Relaxed surfaces of PtCo5 (Cmmm)

Miller indices refer to the conventional cell with roughly a = 3.6 Å, b = 10.8 Å, c = 3.6 Å. A slab's termination, or an adsorbate's site, needn't be the most stable one. Unless it was free, the lattice is the bulk crystal's, which may come from another functional.

A (131) slab (25 Co and 5 Pt atoms, net moment 49.7 μB), relaxed in r2SCAN:
30
Lattice="5.1017 0 0 -1.2756 6.6293 0 0 0 22.6249" pbc="T T F"
Pt 2.548 1.487 7.078
Co -0.005 1.553 7.229
Co -0.005 5.868 7.237
Co 2.542 5.862 7.238
Co 1.26 3.709 7.26
Co 3.829 3.712 7.263
Co 2.547 0.003 9.18
Co 1.289 2.253 9.206
Co 3.807 2.257 9.224
Co 0.001 4.374 9.196
Co 2.542 4.381 9.188
Pt 5.097 0.021 9.268
Co 0.002 2.893 11.241
Co 2.546 2.893 11.253
Pt 1.275 5.157 11.312
Co 3.826 5.157 11.312
Co 1.281 0.792 11.372
Co 3.824 0.792 11.384
Co 0.019 1.428 13.401
Co 2.537 1.432 13.419
Co 1.28 3.682 13.445
Pt 3.831 3.664 13.357
Co 0.009 5.933 13.437
Co 2.55 5.94 13.429
Co 3.831 2.131 15.396
Co 2.556 4.446 15.388
Co 0.009 4.452 15.387
Co 1.291 6.605 15.365
Co 3.823 6.602 15.362
Pt 1.278 2.198 15.547

A (151) slab (70 Co and 14 Pt atoms, net moment 139.9 μB), relaxed in r2SCAN:
84
Lattice="5.1017 0 0 2.5504 16.7302 0 0 0 25.7758" pbc="T T F"
Pt 2.548 2.026 7.175
Co 5.098 2.171 7.267
Co 1.275 4.127 7.818
Co 3.813 4.121 7.835
Co 2.552 12.514 7.835
Co 5.103 12.479 7.82
Co 2.536 6.198 8.319
Co 5.104 6.196 8.305
Co 3.812 14.52 8.303
Co 6.39 14.517 8.305
Pt 0.001 0.004 8.626
Co 2.552 0.026 8.739
Pt 6.372 8.393 8.703
Co 3.823 8.405 8.872
Co 2.559 10.536 9.271
Co 5.083 10.536 9.298
Co 1.258 2.172 9.358
Co 3.847 2.176 9.371
Co 5.118 4.263 9.848
Co 3.828 12.588 9.826
Co 6.371 12.58 9.829
Co 2.535 4.261 9.855
Co 1.27 6.435 10.383
Co 2.547 14.803 10.398
Pt 3.821 6.411 10.469
Pt 5.099 14.796 10.461
Co 3.846 0.227 10.945
Co 1.254 0.232 10.958
Co 2.521 8.586 10.981
Co 5.126 8.584 10.968
Co 3.821 10.649 11.425
Co 6.376 10.655 11.428
Co 2.549 2.291 11.48
Co 5.101 2.307 11.489
Pt 2.554 12.85 12.049
Pt 1.28 4.491 12.099
Co 3.829 4.485 12.124
Co 5.101 12.842 12.069
Co 2.546 6.661 12.702
Co 5.112 6.659 12.681
Co 3.822 15.026 12.704
Co 6.384 15.021 12.693
Co 2.554 0.346 13.071
Co 5.094 0.351 13.083
Co 3.831 8.711 13.074
Co 6.367 8.713 13.095
Co 1.276 2.53 13.706
Pt 3.823 2.522 13.726
Co 2.548 10.888 13.652
Pt 5.097 10.882 13.677
Co 5.102 4.717 14.347
Co 3.828 13.081 14.296
Co 6.377 13.065 14.286
Co 2.556 4.723 14.35
Co 1.251 6.788 14.807
Co 3.856 6.786 14.795
Co 2.531 15.145 14.831
Co 5.123 15.14 14.818
Pt 1.278 0.576 15.315
Pt 2.555 8.961 15.306
Co 3.83 0.569 15.378
Co 5.107 8.937 15.392
Co 2.549 2.784 15.95
Co 5.108 2.792 15.946
Co 3.842 11.112 15.92
Co 6.36 11.109 15.928
Co 2.53 13.196 16.405
Co 5.119 13.2 16.418
Co 1.294 4.836 16.477
Co 3.818 4.836 16.504
Co 2.554 6.967 16.904
Co 3.825 15.346 17.037
Pt 5.106 6.979 17.072
Pt 6.376 15.368 17.15
Co 2.564 0.852 17.472
Co 5.089 0.855 17.47
Co 3.841 9.174 17.457
Co 6.374 9.176 17.471
Co 3.825 2.858 17.94
Co 2.564 11.251 17.941
Co 1.273 2.893 17.956
Co 5.102 11.245 17.957
Co 6.38 13.201 18.509
Pt 3.829 13.346 18.601

A (010) slab (10 Co and 2 Pt atoms, net moment 20.3 μB), relaxed in r2SCAN with the first 4 atoms held:
12
Lattice="3.6074 0 0 0 3.6075 0 0 0 23.1846" pbc="T T F"
Pt 0 0 10.661
Co 1.804 1.804 10.661
Co 1.804 0 12.524
Co 0 1.804 12.528
Co 0 0 7.131
Co 1.804 1.804 7.156
Co 1.804 0 8.792
Co 0 1.804 8.794
Co 0 0 14.25
Co 1.804 1.804 14.239
Co 0 1.804 15.993
Pt 1.804 0 16.075

A (111) slab (25 Co and 5 Pt atoms, net moment 50.2 μB), relaxed in r2SCAN:
30
Lattice="5.1017 0 0 1.2754 5.5618 0 0 0 25.7801" pbc="T T F"
Co 1.281 2.12 7.322
Co 3.816 2.09 7.328
Pt 1.286 5.523 7.833
Co 2.555 0.081 7.95
Co 5.09 3.515 8.748
Co 2.556 3.498 8.777
Co 1.271 1.492 9.563
Co 3.838 1.481 9.568
Co 1.275 4.981 10.382
Pt 3.827 4.981 10.433
Co 2.544 2.869 11.213
Co 5.108 2.871 11.21
Co 1.268 0.935 12.078
Co 3.834 0.947 12.083
Pt 1.276 4.392 12.89
Co 3.826 4.392 12.89
Co 2.543 2.275 13.697
Co 5.11 2.287 13.702
Co 1.27 0.351 14.57
Co 3.834 0.353 14.567
Pt 3.826 3.803 15.347
Co 1.276 3.803 15.398
Co 2.539 1.741 16.213
Co 5.107 1.73 16.217
Co 2.563 5.268 17.032
Co 5.097 5.286 17.003
Co 3.822 3.141 17.83
Pt 1.265 3.261 17.947
Co 2.562 1.132 18.452
Co 5.097 1.102 18.458
